Relaxed structures from a DFT study of these cases:
- Mo(CO)6 adsorbed on a full inhibitor layer of isopropanol (bound by iPrOH + OH* → C3H7O* + H2O; 3.6 per nm²) on amorphous Al2O3 with 7.2 OH per nm²
- the reaction [C3H7O]* + Mo(CO)6 → [C3H7O]Mo(CO)5* + CO at a full inhibitor layer of isopropanol (bound by iPrOH + OH* → C3H7O* + H2O; 3.6 per nm²) on amorphous Al2O3 with 7.2 OH per nm²
- the reaction Mo(CO)6 → Mo(CO)5* + CO at a full inhibitor layer of isopropanol (bound by iPrOH + OH* → C3H7O* + H2O; 3.6 per nm²) on amorphous Al2O3 with 7.2 OH per nm²
- Mo(CO)6 adsorbed on a full inhibitor layer of isopropanol (bound by iPrOH + OH* → C3H7O* + H2O; 3.6 per nm²), less one molecule per cell, on amorphous Al2O3 with 7.2 OH per nm²
- the reaction [C3H7O]* + Mo(CO)6 → [C3H7O]Mo(CO)5* + CO at a full inhibitor layer of isopropanol (bound by iPrOH + OH* → C3H7O* + H2O; 3.6 per nm²), less one molecule per cell, on amorphous Al2O3 with 7.2 OH per nm²
- the reaction Mo(CO)6 → Mo(CO)5* + CO at a full inhibitor layer of isopropanol (bound by iPrOH + OH* → C3H7O* + H2O; 3.6 per nm²), less one molecule per cell, on amorphous Al2O3 with 7.2 OH per nm²

They can include metastable forms and reference structures, such as a clean host or a free molecule. Learned potentials proposed many of the starting structures, and made any amorphous part.

A slab (Al36C18H38MoO67), relaxed in r2SCAN+rVV10 with the first 52 atoms held:
160
Lattice="10.3634 0 0 -0.0736 10.699 0 0 0 32.5" pbc="T T F"
H 0.559 4.656 6
H 9.607 0.713 6.199
H 5.632 10.403 6.731
O 0.467 5.129 6.829
O 9.748 10.666 6.761
H 9.216 6.821 7.071
O 5.081 10.394 7.52
H 5.85 3.325 7.611
H 1.074 0.032 7.696
O 8.667 6.339 7.703
O 9.895 2.857 7.856
O 7.309 9.059 7.923
O 7.394 1.112 8.008
O 5.21 2.731 8.013
O 2.407 3.369 8.13
Al 9.449 4.684 8.081
Al 1.776 5.05 8.104
O 2.843 6.349 8.106
Al 8.641 10.293 8.097
O 1.708 0.529 8.281
Al 1.059 2.227 8.485
Al 5.694 1.061 8.626
O 7.882 4.029 8.639
O 9.609 8.793 8.656
Al 8.473 2.212 8.85
Al 5.698 9.097 8.78
Al 8.071 7.672 8.858
O 3.776 9.044 9.201
Al 3.864 3.176 9.336
O 0.419 4.942 9.326
O 9.387 0.712 9.424
Al 3.141 7.388 9.432
O 4.031 1.361 9.509
O 6.329 7.542 9.528
Al 2.936 10.63 9.5
O 5.972 10.427 9.972
Al 6.879 4.149 10.114
O 0.801 2.328 10.245
O 5.134 4.168 10.174
Al 10.305 8.272 10.16
O 1.593 7.613 10.329
O 9.011 7.104 10.36
O 7.605 2.534 10.503
O 2.728 4.054 10.619
Al 0.226 0.58 10.739
O 4.096 6.629 10.674
Al 0.954 4.024 10.781
O 1.936 10.629 10.955
O 7.274 5.504 11.122
Al 5.875 6.843 11.183
O 9.971 9.604 11.252
Al 4.009 4.947 11.604
Al 5.885 10.125 11.645
Al 8.889 5.93 11.704
O 10.051 4.542 11.955
Al 8.016 1.815 12.087
Al 1.988 7.274 12.084
O 9.744 1.328 12.212
O 6.373 8.448 12.193
O 2.46 5.644 12.543
O 4.383 10.527 12.512
O 6.896 0.55 12.572
O 5.24 5.965 12.612
O 0.269 7.431 12.677
Al 2.541 10.391 12.697
O 4.518 3.564 12.757
Al 10.083 9.13 12.9
O 2.723 8.538 13.073
O 7.643 3.123 13.184
O 2.301 1.42 13.327
O 8.613 5.928 13.518
O 0.86 10.227 13.554
Al 0.378 1.207 13.723
Al 3.493 2.583 13.812
Al 6.014 3.332 13.771
Al 9.661 4.351 13.816
Al 7.064 8.504 13.872
O 8.816 8.625 13.98
Al 5.321 0.219 14.062
Al 2.266 5.345 14.283
Al 5.136 6.138 14.313
O 0.301 2.911 14.357
O 5.068 1.909 14.483
O 0.548 5.503 14.529
Al 9.974 7.038 14.462
H 1.246 3.247 14.652
O 2.634 3.736 14.78
O 3.493 6.557 14.812
O 6.492 7.144 14.809
O 6.605 9.983 14.785
O 9.353 0.94 14.927
O 6.049 4.715 14.903
O 3.864 9.977 14.93
Al 2.867 8.304 14.954
Al 7.641 5.638 15.111
O 1.015 8.023 15.217
O 8.644 4.139 15.355
Al 8.014 10.653 15.669
Al 9.093 2.504 15.896
O 8.876 6.75 15.942
H 3.902 10.018 15.905
H 0.824 8.299 16.122
O 7.563 1.536 16.437
H 8.579 7.585 16.358
O 3.185 8.492 16.702
H 0.952 4.051 16.816
H 4.856 1.218 16.897
O 8.465 9.478 16.863
H 5.857 3.523 17.025
H 2.215 1.932 17.08
H 2.994 5.673 17.115
O 10.019 2.526 17.342
H 4.617 6.331 17.365
H 5.726 10.485 17.402
H 0.754 9.654 17.49
C 5.563 0.829 17.633
C 6.806 1.696 17.665
C 0.732 3.385 17.664
C 3.6 6.308 17.761
C 1.97 2.548 17.949
C 6.471 3.156 17.85
H 7.389 3.743 17.903
C 3.044 7.726 17.874
H 9.261 0.287 18.103
O 6.951 6.29 18.088
H 1.978 7.629 18.129
H -0.034 8.176 18.139
C 9.056 9.895 18.102
H 2.834 3.178 18.174
C 0.061 9.263 18.24
H 7.46 1.377 18.483
H 5.078 0.845 18.611
H 9.829 4.854 18.598
H 1.782 1.885 18.799
H 5.918 3.295 18.782
C 0.352 4.263 18.847
H 3.623 5.842 18.75
H 4.802 8.532 18.824
C 3.725 8.472 19.013
H 1.161 4.952 19.105
H 3.335 9.489 19.086
H 7.141 9.866 19.125
C 6.984 6.091 19.214
H 0.5 9.466 19.22
H 8.112 8.405 19.322
C 8.158 9.494 19.257
H 0.131 3.643 19.72
H 3.564 7.967 19.969
H 8.546 9.878 20.204
O 8.037 2.751 20.828
C 7.709 3.837 20.954
O 4.062 4.704 21.215
C 5.135 5.094 21.227
Mo 7.072 5.773 21.233
C 9.019 6.444 21.194
O 10.094 6.826 21.154
C 6.392 7.685 21.565
O 6.008 8.741 21.764
C 7.2 5.495 23.268
O 7.268 5.348 24.397

A slab (Al36C18H38MoO67), relaxed in r2SCAN+rVV10 with the first 52 atoms held:
160
Lattice="10.3634 0 0 -0.0736 10.699 0 0 0 32.5" pbc="T T F"
H 0.559 4.656 6
H 9.607 0.713 6.199
H 5.632 10.403 6.731
O 0.467 5.129 6.829
O 9.748 10.666 6.761
H 9.216 6.821 7.071
O 5.081 10.394 7.52
H 5.85 3.325 7.611
H 1.074 0.032 7.696
O 8.667 6.339 7.703
O 9.895 2.857 7.856
O 7.309 9.059 7.923
O 7.394 1.112 8.008
O 5.21 2.731 8.013
O 2.407 3.369 8.13
Al 9.449 4.684 8.081
Al 1.776 5.05 8.104
O 2.843 6.349 8.106
Al 8.641 10.293 8.097
O 1.708 0.529 8.281
Al 1.059 2.227 8.485
Al 5.694 1.061 8.626
O 7.882 4.029 8.639
O 9.609 8.793 8.656
Al 8.473 2.212 8.85
Al 5.698 9.097 8.78
Al 8.071 7.672 8.858
O 3.776 9.044 9.201
Al 3.864 3.176 9.336
O 0.419 4.942 9.326
O 9.387 0.712 9.424
Al 3.141 7.388 9.432
O 4.031 1.361 9.509
O 6.329 7.542 9.528
Al 2.936 10.63 9.5
O 5.972 10.427 9.972
Al 6.879 4.149 10.114
O 0.801 2.328 10.245
O 5.134 4.168 10.174
Al 10.305 8.272 10.16
O 1.593 7.613 10.329
O 9.011 7.104 10.36
O 7.605 2.534 10.503
O 2.728 4.054 10.619
Al 0.226 0.58 10.739
O 4.096 6.629 10.674
Al 0.954 4.024 10.781
O 1.936 10.629 10.955
O 7.274 5.504 11.122
Al 5.875 6.843 11.183
O 9.971 9.604 11.252
Al 4.009 4.947 11.604
Al 5.884 10.129 11.649
Al 8.889 5.929 11.696
O 10.05 4.542 11.947
Al 8.02 1.814 12.085
Al 1.992 7.273 12.086
O 9.747 1.322 12.223
O 6.372 8.454 12.198
O 4.387 10.529 12.532
O 6.902 0.551 12.568
O 2.468 5.646 12.552
O 5.239 5.961 12.607
O 0.274 7.434 12.675
Al 2.544 10.391 12.695
O 4.514 3.56 12.763
Al 10.086 9.129 12.898
O 2.736 8.535 13.077
O 7.639 3.123 13.175
O 2.308 1.415 13.337
O 8.615 5.928 13.502
O 0.871 10.22 13.545
Al 0.391 1.198 13.732
Al 3.494 2.582 13.828
Al 6.015 3.329 13.77
Al 9.663 4.35 13.801
Al 7.069 8.527 13.879
O 8.821 8.626 13.98
Al 5.324 0.222 14.083
O 0.3 2.912 14.341
Al 2.267 5.343 14.294
Al 5.138 6.14 14.305
O 5.072 1.912 14.501
O 0.547 5.505 14.517
Al 9.97 7.039 14.458
H 1.241 3.245 14.657
O 2.627 3.733 14.792
O 3.5 6.55 14.83
O 6.492 7.15 14.791
O 6.628 10.014 14.798
O 6.051 4.718 14.894
O 9.407 0.922 14.981
Al 2.866 8.305 14.953
O 3.879 9.964 14.966
Al 7.644 5.629 15.08
O 1.007 8.027 15.211
O 8.647 4.133 15.333
Al 8.045 10.652 15.723
Al 9.171 2.525 15.904
O 8.857 6.738 15.931
H 3.916 10.005 15.94
H 0.865 8.273 16.134
H 8.557 7.592 16.315
O 7.666 1.548 16.512
O 3.105 8.436 16.726
H 0.538 4.584 16.84
O 8.401 9.363 16.838
H 5.003 1.154 17.047
H 5.802 3.467 17.03
H 5.402 7.18 17.061
H 3.002 6.422 17.179
O 10.172 2.699 17.292
H 2.428 3.05 17.41
C 3.319 7.375 17.632
H 5.937 10.503 17.633
C 6.935 1.778 17.742
C 0.46 3.896 17.695
C 5.739 0.851 17.796
C 6.503 3.226 17.83
H 7.363 3.893 17.766
C 4.801 7.268 17.969
O 2.575 0.402 18.107
H 0.356 9.632 18.115
H 9.972 0.5 18.181
C 1.862 3.574 18.182
C 8.586 9.457 18.254
H 2.4 4.488 18.446
H 9.077 4.975 18.385
H 9.389 7.466 18.469
H 5.127 8.173 18.492
H 7.628 1.558 18.563
H 5.004 6.408 18.614
H 7.626 7.552 18.608
C 9.883 10.175 18.564
H 1.436 7.652 18.673
H 7.75 10.024 18.687
H 5.268 0.923 18.777
H 6.014 3.404 18.79
C 10.016 4.589 18.783
C 2.503 7.586 18.895
C 8.559 8.063 18.853
H 1.805 2.943 19.072
C 2.637 0.45 19.243
H 0.207 5.432 19.206
H 2.81 8.515 19.379
H 9.794 3.883 19.587
H 2.652 6.767 19.604
H 10.049 10.215 19.645
H 8.648 8.112 19.94
O 4.344 3.371 20.889
C 3.813 2.369 21.029
O 5.511 9.663 21.056
C 4.532 10.245 21.149
Mo 2.839 0.584 21.294
C 1.037 1.565 21.421
O 0.021 2.078 21.502
C 1.733 9.529 21.594
O 1.132 8.577 21.784
C 3.099 0.773 23.319
O 3.259 0.887 24.444

A slab (Al36C18H38MoO67), relaxed in r2SCAN+rVV10 with the first 52 atoms held:
160
Lattice="10.3634 0 0 -0.0736 10.699 0 0 0 32.5" pbc="T T F"
H 0.559 4.656 6
H 9.607 0.713 6.199
H 5.632 10.403 6.731
O 0.467 5.129 6.829
O 9.748 10.666 6.761
H 9.216 6.821 7.071
O 5.081 10.394 7.52
H 5.85 3.325 7.611
H 1.074 0.032 7.696
O 8.667 6.339 7.703
O 9.895 2.857 7.856
O 7.309 9.059 7.923
O 7.394 1.112 8.008
O 5.21 2.731 8.013
O 2.407 3.369 8.13
Al 9.449 4.684 8.081
Al 1.776 5.05 8.104
O 2.843 6.349 8.106
Al 8.641 10.293 8.097
O 1.708 0.529 8.281
Al 1.059 2.227 8.485
Al 5.694 1.061 8.626
O 7.882 4.029 8.639
O 9.609 8.793 8.656
Al 8.473 2.212 8.85
Al 5.698 9.097 8.78
Al 8.071 7.672 8.858
O 3.776 9.044 9.201
Al 3.864 3.176 9.336
O 0.419 4.942 9.326
O 9.387 0.712 9.424
Al 3.141 7.388 9.432
O 4.031 1.361 9.509
O 6.329 7.542 9.528
Al 2.936 10.63 9.5
O 5.972 10.427 9.972
Al 6.879 4.149 10.114
O 0.801 2.328 10.245
O 5.134 4.168 10.174
Al 10.305 8.272 10.16
O 1.593 7.613 10.329
O 9.011 7.104 10.36
O 7.605 2.534 10.503
O 2.728 4.054 10.619
Al 0.226 0.58 10.739
O 4.096 6.629 10.674
Al 0.954 4.024 10.781
O 1.936 10.629 10.955
O 7.274 5.504 11.122
Al 5.875 6.843 11.183
O 9.971 9.604 11.252
Al 4.009 4.947 11.604
Al 5.886 10.123 11.643
Al 8.89 5.929 11.703
O 10.052 4.542 11.955
Al 8.016 1.817 12.088
Al 1.99 7.273 12.083
O 9.743 1.327 12.211
O 6.374 8.448 12.192
O 2.462 5.645 12.549
O 4.385 10.531 12.503
O 6.89 0.554 12.574
O 5.238 5.968 12.615
O 0.27 7.431 12.676
Al 2.545 10.394 12.697
O 4.52 3.566 12.754
Al 10.087 9.131 12.899
O 2.726 8.538 13.069
O 7.644 3.125 13.184
O 2.301 1.425 13.322
O 8.613 5.926 13.517
O 0.865 10.228 13.553
Al 0.38 1.208 13.721
Al 3.495 2.585 13.81
Al 6.016 3.336 13.771
Al 9.66 4.35 13.817
Al 7.065 8.503 13.872
Al 5.332 0.227 14.049
O 8.817 8.627 13.976
Al 2.265 5.348 14.29
Al 5.134 6.14 14.317
O 0.303 2.911 14.356
O 5.072 1.913 14.479
O 0.547 5.501 14.534
Al 9.976 7.038 14.458
H 1.243 3.247 14.651
O 2.642 3.739 14.783
O 3.49 6.561 14.824
O 6.492 7.145 14.811
O 6.607 9.982 14.782
O 9.355 0.939 14.923
O 6.048 4.716 14.906
Al 2.867 8.315 14.948
O 3.865 9.99 14.912
Al 7.642 5.637 15.11
O 1.015 8.024 15.212
O 8.643 4.136 15.358
Al 8.02 10.647 15.667
Al 9.098 2.5 15.9
O 8.877 6.756 15.933
H 3.893 10.042 15.887
H 0.821 8.308 16.115
O 7.567 1.526 16.438
H 8.582 7.59 16.352
O 3.175 8.532 16.694
H 4.855 1.259 16.893
H 1.422 3.494 16.936
O 8.467 9.462 16.854
H 5.922 3.546 17.083
H 3.426 5.716 17.143
O 10.027 2.486 17.341
H 5.688 10.495 17.371
H 4.867 6.693 17.468
H 0.754 9.58 17.526
C 5.552 0.84 17.623
H 10.082 5.163 17.593
C 6.817 1.674 17.671
C 0.753 3.271 17.78
C 3.857 6.462 17.81
C 6.528 3.137 17.894
C 3.041 7.752 17.858
H 7.466 3.689 17.956
H 1.986 7.471 18.002
H 9.281 0.246 18.111
O 7.147 6.197 18.139
H 10.29 8.108 18.139
C 9.05 9.857 18.104
C 0.038 9.192 18.257
H 1.888 1.532 18.367
C 0.261 4.594 18.352
H 7.464 1.317 18.479
H 5.067 0.848 18.601
H 1.096 5.201 18.714
C 1.542 2.471 18.805
H 5.985 3.271 18.833
H 3.92 6.019 18.808
C 3.476 8.595 19.049
H 4.553 8.786 18.991
H 2.959 9.556 19.049
H 7.12 9.852 19.099
H 2.411 3.032 19.159
H 9.953 4.401 19.195
H 0.463 9.375 19.246
C 8.13 9.471 19.248
C 7.154 6.004 19.266
H 8.073 8.385 19.323
H 0.906 2.234 19.662
H 3.266 8.085 19.993
H 8.509 9.861 20.196
O 8.287 2.716 20.867
C 7.918 3.787 21.008
O 4.233 4.525 21.202
C 5.293 4.949 21.238
Mo 7.203 5.697 21.286
C 9.12 6.455 21.285
O 10.175 6.887 21.264
C 6.438 7.582 21.59
O 6.002 8.621 21.768
C 7.289 5.417 23.325
O 7.34 5.267 24.455

A slab (Al36C12H38O61), relaxed in r2SCAN+rVV10 with the first 52 atoms held:
147
Lattice="10.3634 0 0 -0.0736 10.699 0 0 0 27.5" pbc="T T F"
H 0.559 4.656 6
H 9.607 0.713 6.199
H 5.632 10.403 6.731
O 0.467 5.129 6.829
O 9.748 10.666 6.761
H 9.216 6.821 7.071
O 5.081 10.394 7.52
H 5.85 3.325 7.611
H 1.074 0.032 7.696
O 8.667 6.339 7.703
O 9.895 2.857 7.856
O 7.309 9.059 7.923
O 7.394 1.112 8.008
O 5.21 2.731 8.013
O 2.407 3.369 8.13
Al 9.449 4.684 8.081
Al 1.776 5.05 8.104
O 2.843 6.349 8.106
Al 8.641 10.293 8.097
O 1.708 0.529 8.281
Al 1.059 2.227 8.485
Al 5.694 1.061 8.626
O 7.882 4.029 8.639
O 9.609 8.793 8.656
Al 8.473 2.212 8.85
Al 5.698 9.097 8.78
Al 8.071 7.672 8.858
O 3.776 9.044 9.201
Al 3.864 3.176 9.336
O 0.419 4.942 9.326
O 9.387 0.712 9.424
Al 3.141 7.388 9.432
O 4.031 1.361 9.509
O 6.329 7.542 9.528
Al 2.936 10.63 9.5
O 5.972 10.427 9.972
Al 6.879 4.149 10.114
O 0.801 2.328 10.245
O 5.134 4.168 10.174
Al 10.305 8.272 10.16
O 1.593 7.613 10.329
O 9.011 7.104 10.36
O 7.605 2.534 10.503
O 2.728 4.054 10.619
Al 0.226 0.58 10.739
O 4.096 6.629 10.674
Al 0.954 4.024 10.781
O 1.936 10.629 10.955
O 7.274 5.504 11.122
Al 5.875 6.843 11.183
O 9.971 9.604 11.252
Al 4.009 4.947 11.604
Al 5.886 10.122 11.641
Al 8.891 5.928 11.702
O 10.054 4.543 11.955
Al 8.014 1.816 12.087
Al 1.99 7.272 12.085
O 9.741 1.325 12.213
O 6.375 8.45 12.195
O 4.385 10.534 12.495
O 6.888 0.554 12.573
O 2.466 5.646 12.554
O 5.237 5.968 12.615
O 0.274 7.43 12.68
Al 2.547 10.394 12.7
O 4.514 3.567 12.755
Al 10.087 9.127 12.899
O 2.73 8.535 13.072
O 7.638 3.126 13.179
O 2.3 1.424 13.322
O 8.615 5.923 13.514
O 0.864 10.224 13.554
Al 0.378 1.204 13.722
Al 3.492 2.584 13.812
Al 6.012 3.338 13.766
Al 9.667 4.349 13.815
Al 7.066 8.512 13.876
Al 5.333 0.235 14.04
O 8.819 8.616 13.977
Al 2.265 5.347 14.295
Al 5.132 6.144 14.317
O 0.304 2.909 14.352
O 5.073 1.918 14.481
O 0.547 5.504 14.535
Al 9.973 7.039 14.47
H 1.249 3.242 14.652
O 2.634 3.735 14.786
O 3.489 6.558 14.84
O 6.491 7.148 14.805
O 6.607 9.997 14.784
O 9.354 0.935 14.931
O 6.047 4.718 14.902
Al 2.873 8.32 14.947
O 3.856 10.013 14.896
Al 7.642 5.629 15.092
O 1.021 8.023 15.226
O 8.647 4.131 15.352
Al 8.016 10.656 15.686
Al 9.122 2.502 15.902
O 8.855 6.743 15.947
H 3.884 10.061 15.872
H 0.828 8.323 16.124
H 8.551 7.604 16.314
O 7.608 1.532 16.491
O 3.212 8.562 16.685
H 0.986 4.089 16.82
O 8.44 9.393 16.799
H 4.915 1.294 16.92
H 5.935 3.573 17.091
H 4.142 5.938 17.111
O 10.094 2.52 17.315
H 2.324 2.077 17.363
H 5.733 10.548 17.463
H 5.263 7.214 17.639
H 0.632 9.572 17.639
C 5.593 0.9 17.68
C 6.86 1.732 17.718
C 0.711 3.469 17.687
C 3.191 7.763 17.842
C 6.562 3.205 17.904
H 7.487 3.786 17.941
C 4.309 6.719 17.852
H 2.225 7.23 17.912
H -0.049 7.951 18.007
C 8.895 9.564 18.141
C 1.957 2.735 18.155
C -0.062 9.013 18.274
H 2.755 3.436 18.414
H 9.669 4.959 18.358
H 8.931 10.636 18.38
H 7.504 1.393 18.538
H 5.085 0.943 18.645
H 6.033 3.354 18.847
C 0.153 4.396 18.756
H 4.378 6.244 18.834
H 7.905 7.793 18.86
H 1.723 2.123 19.031
H 6.921 9.259 18.972
H 2.632 9.503 19.004
H 0.909 5.112 19.091
C 3.335 8.672 19.057
C 7.931 8.864 19.084
H 4.347 9.085 19.084
H 0.299 9.099 19.301
H 10.18 3.814 19.619
H 3.165 8.122 19.986
H 8.239 8.988 20.124

A slab (Al36C12H38O61), relaxed in r2SCAN+rVV10 with the first 52 atoms held:
147
Lattice="10.3634 0 0 -0.0736 10.699 0 0 0 27.5" pbc="T T F"
H 0.559 4.656 6
H 9.607 0.713 6.199
H 5.632 10.403 6.731
O 0.467 5.129 6.829
O 9.748 10.666 6.761
H 9.216 6.821 7.071
O 5.081 10.394 7.52
H 5.85 3.325 7.611
H 1.074 0.032 7.696
O 8.667 6.339 7.703
O 9.895 2.857 7.856
O 7.309 9.059 7.923
O 7.394 1.112 8.008
O 5.21 2.731 8.013
O 2.407 3.369 8.13
Al 9.449 4.684 8.081
Al 1.776 5.05 8.104
O 2.843 6.349 8.106
Al 8.641 10.293 8.097
O 1.708 0.529 8.281
Al 1.059 2.227 8.485
Al 5.694 1.061 8.626
O 7.882 4.029 8.639
O 9.609 8.793 8.656
Al 8.473 2.212 8.85
Al 5.698 9.097 8.78
Al 8.071 7.672 8.858
O 3.776 9.044 9.201
Al 3.864 3.176 9.336
O 0.419 4.942 9.326
O 9.387 0.712 9.424
Al 3.141 7.388 9.432
O 4.031 1.361 9.509
O 6.329 7.542 9.528
Al 2.936 10.63 9.5
O 5.972 10.427 9.972
Al 6.879 4.149 10.114
O 0.801 2.328 10.245
O 5.134 4.168 10.174
Al 10.305 8.272 10.16
O 1.593 7.613 10.329
O 9.011 7.104 10.36
O 7.605 2.534 10.503
O 2.728 4.054 10.619
Al 0.226 0.58 10.739
O 4.096 6.629 10.674
Al 0.954 4.024 10.781
O 1.936 10.629 10.955
O 7.274 5.504 11.122
Al 5.875 6.843 11.183
O 9.971 9.604 11.252
Al 4.009 4.947 11.604
Al 5.886 10.122 11.641
Al 8.891 5.928 11.703
O 10.055 4.542 11.957
Al 8.014 1.817 12.088
Al 1.99 7.272 12.085
O 9.741 1.328 12.211
O 6.374 8.449 12.194
O 4.384 10.534 12.493
O 6.888 0.555 12.572
O 2.466 5.646 12.556
O 5.236 5.969 12.616
O 0.273 7.427 12.68
Al 2.547 10.394 12.7
O 4.516 3.566 12.752
Al 10.087 9.126 12.899
O 2.729 8.535 13.072
O 7.639 3.127 13.18
O 2.297 1.426 13.318
O 8.615 5.921 13.515
O 0.863 10.224 13.555
Al 0.374 1.203 13.72
Al 3.492 2.584 13.807
Al 6.012 3.337 13.766
Al 9.666 4.348 13.819
Al 7.064 8.511 13.875
Al 5.331 0.235 14.038
O 8.817 8.614 13.974
Al 2.263 5.349 14.297
Al 5.13 6.144 14.317
O 0.303 2.906 14.362
O 5.071 1.918 14.478
O 0.545 5.502 14.541
Al 9.971 7.038 14.469
H 1.248 3.242 14.652
O 2.637 3.737 14.781
O 3.487 6.56 14.842
O 6.489 7.147 14.805
O 6.602 9.994 14.782
O 9.344 0.935 14.919
O 6.045 4.717 14.902
Al 2.87 8.322 14.947
O 3.849 10.018 14.891
Al 7.64 5.628 15.092
O 1.018 8.023 15.225
O 8.647 4.13 15.355
Al 8.01 10.659 15.682
Al 9.12 2.498 15.901
O 8.852 6.745 15.946
H 3.872 10.07 15.867
H 0.822 8.33 16.12
H 8.548 7.606 16.313
O 7.596 1.537 16.478
O 3.207 8.575 16.683
O 8.438 9.398 16.796
H 4.899 1.337 16.932
H 1.404 3.555 16.914
H 5.968 3.603 17.109
H 4.131 5.952 17.123
O 10.068 2.454 17.327
H 5.703 10.574 17.452
H 5.258 7.229 17.635
H 0.634 9.57 17.625
C 5.581 0.927 17.681
C 6.862 1.738 17.713
C 0.788 3.242 17.77
H 10.048 5.098 17.776
C 3.189 7.785 17.847
C 6.593 3.215 17.915
C 4.304 6.739 17.857
H 2.223 7.256 17.926
H 7.529 3.778 17.952
H -0.053 7.954 18.006
C 8.899 9.576 18.136
H 2.007 1.503 18.152
C -0.061 9.018 18.267
H 8.944 10.649 18.367
H 7.507 1.381 18.524
C 0.28 4.496 18.468
H 5.086 0.967 18.653
C 1.66 2.393 18.683
H 1.111 5.108 18.83
H 4.38 6.27 18.842
H 6.073 3.365 18.863
H 7.904 7.814 18.869
H 2.532 2.953 19.03
H 6.926 9.285 18.973
H 2.635 9.529 19.005
C 3.342 8.702 19.055
C 7.935 8.886 19.086
H 4.352 9.118 19.07
H 10.019 4.22 19.322
H 0.305 9.109 19.291
H 1.083 2.069 19.553
H 3.183 8.157 19.988
H 8.246 9.017 20.124

A slab (Al36C18H38MoO67), relaxed in r2SCAN+rVV10 with the first 52 atoms held:
160
Lattice="10.3634 0 0 -0.0736 10.699 0 0 0 32.5" pbc="T T F"
H 0.559 4.656 6
H 9.607 0.713 6.199
H 5.632 10.403 6.731
O 0.467 5.129 6.829
O 9.748 10.666 6.761
H 9.216 6.821 7.071
O 5.081 10.394 7.52
H 5.85 3.325 7.611
H 1.074 0.032 7.696
O 8.667 6.339 7.703
O 9.895 2.857 7.856
O 7.309 9.059 7.923
O 7.394 1.112 8.008
O 5.21 2.731 8.013
O 2.407 3.369 8.13
Al 9.449 4.684 8.081
Al 1.776 5.05 8.104
O 2.843 6.349 8.106
Al 8.641 10.293 8.097
O 1.708 0.529 8.281
Al 1.059 2.227 8.485
Al 5.694 1.061 8.626
O 7.882 4.029 8.639
O 9.609 8.793 8.656
Al 8.473 2.212 8.85
Al 5.698 9.097 8.78
Al 8.071 7.672 8.858
O 3.776 9.044 9.201
Al 3.864 3.176 9.336
O 0.419 4.942 9.326
O 9.387 0.712 9.424
Al 3.141 7.388 9.432
O 4.031 1.361 9.509
O 6.329 7.542 9.528
Al 2.936 10.63 9.5
O 5.972 10.427 9.972
Al 6.879 4.149 10.114
O 0.801 2.328 10.245
O 5.134 4.168 10.174
Al 10.305 8.272 10.16
O 1.593 7.613 10.329
O 9.011 7.104 10.36
O 7.605 2.534 10.503
O 2.728 4.054 10.619
Al 0.226 0.58 10.739
O 4.096 6.629 10.674
Al 0.954 4.024 10.781
O 1.936 10.629 10.955
O 7.274 5.504 11.122
Al 5.875 6.843 11.183
O 9.971 9.604 11.252
Al 4.009 4.947 11.604
Al 5.884 10.119 11.644
Al 8.89 5.929 11.7
O 10.033 4.526 11.932
Al 8.018 1.809 12.085
Al 1.997 7.267 12.084
O 9.737 1.306 12.223
O 6.379 8.46 12.218
O 4.389 10.532 12.506
O 6.881 0.557 12.582
O 2.477 5.646 12.561
O 5.238 5.973 12.613
O 4.53 3.56 12.738
O 0.268 7.416 12.655
Al 2.553 10.38 12.694
Al 10.089 9.115 12.894
O 2.73 8.531 13.077
O 7.678 3.128 13.187
O 2.304 1.406 13.324
O 8.59 5.896 13.509
O 0.869 10.205 13.554
Al 0.378 1.175 13.727
Al 6.029 3.344 13.747
Al 3.5 2.576 13.787
Al 9.614 4.313 13.783
Al 7.079 8.534 13.909
Al 5.372 0.231 14.045
O 8.83 8.596 13.967
O 0.276 2.887 14.33
Al 2.252 5.352 14.309
Al 5.144 6.161 14.313
Al 9.975 7.008 14.429
O 5.088 1.916 14.457
O 0.52 5.465 14.465
H 1.229 3.244 14.604
O 2.611 3.72 14.742
O 3.501 6.56 14.846
O 6.497 7.162 14.825
O 6.663 10.035 14.839
O 6.067 4.729 14.865
O 3.926 9.965 14.914
O 9.39 0.896 15.003
Al 2.872 8.309 14.968
Al 7.652 5.628 15.121
O 1.025 7.987 15.197
O 8.659 4.102 15.39
Al 8.055 10.634 15.827
Al 9.232 2.5 15.912
O 8.891 6.734 15.912
H 3.953 9.976 15.893
H 1.418 1.502 15.953
H 0.869 8.135 16.14
H 8.59 7.599 16.278
O 7.777 1.541 16.67
H 5.125 2.346 16.711
O 3.113 8.607 16.726
H 6.215 3.712 16.794
O 8.461 9.284 16.858
C 1.265 1.667 17.03
O 1.594 5.632 17.013
H 3.356 1.536 17.225
O 0.141 2.563 17.173
H 2.798 3.206 17.154
H 4.125 6.04 17.193
H -0.005 10.608 17.215
C 5.833 2.867 17.349
H 5.312 7.34 17.413
H 1.715 10.349 17.485
C 2.569 2.22 17.551
H 5.86 0.073 17.712
C 0.96 0.34 17.659
C 6.923 1.933 17.793
C 0.935 5.118 17.796
C 4.418 6.872 17.834
C 3.308 7.91 17.946
O 7.536 5.213 18.015
H 0.477 8.687 17.988
H 9.819 7.241 18.133
H 5.306 3.247 18.227
H 2.378 7.401 18.224
C 8.507 4.656 18.302
C 8.71 9.087 18.263
C 6.343 0.714 18.458
H 7.582 2.445 18.494
H 7.456 7.363 18.501
C 9.97 8.262 18.485
H 2.595 2.23 18.64
H 0.809 0.447 18.738
H 6.597 8.874 18.74
H 8.85 10.068 18.732
H 4.676 6.47 18.817
H 4.53 9.451 18.834
C 7.541 8.366 18.909
H 7.095 0.143 18.99
Mo 10.233 3.929 19.043
C 3.614 8.904 19.056
H 5.579 1.015 19.176
H 2.806 9.627 19.175
H 10.196 8.215 19.552
H 7.703 8.278 19.986
H 3.749 8.385 20.007
C 9.367 2.405 20.101
C 1.558 3.665 20.169
C 9.864 5.26 20.433
O 8.928 1.516 20.676
O 2.444 3.674 20.897
O 9.628 6.066 21.224
O 10.286 2.853 25.559
C 0.394 3.38 26.435
